Relaxed point defects in LiBa2BiTe (P63/mmc)

Each is one defect in a periodic cell, named by the atoms that it adds and removes. Nearby atoms may have rearranged, and its site needn't be the most stable one. Unless it was free, the lattice is the bulk crystal's, which may come from another functional.

One Te vacancy (Ba24Bi12Li12Te11), relaxed in r2SCAN+rVV10:
59
Lattice="-4.9771 8.6205 0 2.4885 21.5513 0 0 -8.6205 -17.2905" pbc="T T T"
Ba 0 -5.771 -15.304
Ba -2.513 -1.425 -15.304
Ba 0.003 2.875 -15.29
Ba -2.491 7.183 -15.292
Ba 0.024 11.507 -15.302
Ba -2.491 15.802 -15.289
Bi -0.008 -2.878 -12.998
Li -0.001 -0.002 -12.98
Bi -2.491 1.438 -12.976
Li -2.493 4.31 -12.974
Bi 0 5.746 -12.972
Li 0 8.621 -12.971
Bi -2.481 10.061 -12.983
Li -2.486 12.929 -12.974
Bi 0.002 14.369 -12.975
Li 0.002 17.242 -12.976
Bi -2.49 18.678 -12.976
Li -2.489 21.552 -13.003
Ba 0.003 2.874 -10.646
Ba -2.492 7.182 -10.65
Ba 0.004 11.498 -10.647
Ba -2.488 15.803 -10.645
Ba -0.003 20.116 -10.65
Ba -2.488 24.422 -10.648
Te -0.001 -0.001 -8.65
Te -2.49 4.31 -8.646
Te 0 8.62 -8.649
Te -2.488 12.932 -8.642
Te 0.001 17.241 -8.645
Te -2.488 21.553 -8.641
Ba 0 -2.871 -6.642
Ba -2.485 1.435 -6.641
Ba -0.001 5.749 -6.645
Ba -2.493 10.053 -6.644
Ba 0.003 14.369 -6.641
Ba -2.491 18.677 -6.644
Li 0 -0.001 -4.287
Bi 0.001 2.873 -4.314
Li -2.49 4.31 -4.314
Bi -2.491 7.183 -4.315
Li -0.003 8.622 -4.317
Bi -0.008 11.49 -4.308
Li -2.488 12.93 -4.32
Bi -2.488 15.805 -4.319
Li 0.004 17.241 -4.317
Bi 0.003 20.114 -4.315
Li -2.488 21.554 -4.311
Bi -2.48 24.429 -4.293
Ba 0.002 5.749 -2.002
Ba -2.513 10.044 -1.988
Ba 0.002 14.368 -1.998
Ba -2.491 18.677 -2
Ba 0.024 22.976 -1.987
Ba -2.488 27.322 -1.986
Te -2.489 4.31 0
Te -0.008 8.621 0
Te -2.492 12.925 -0.002
Te 0.003 17.247 0.002
Te -2.48 21.551 0
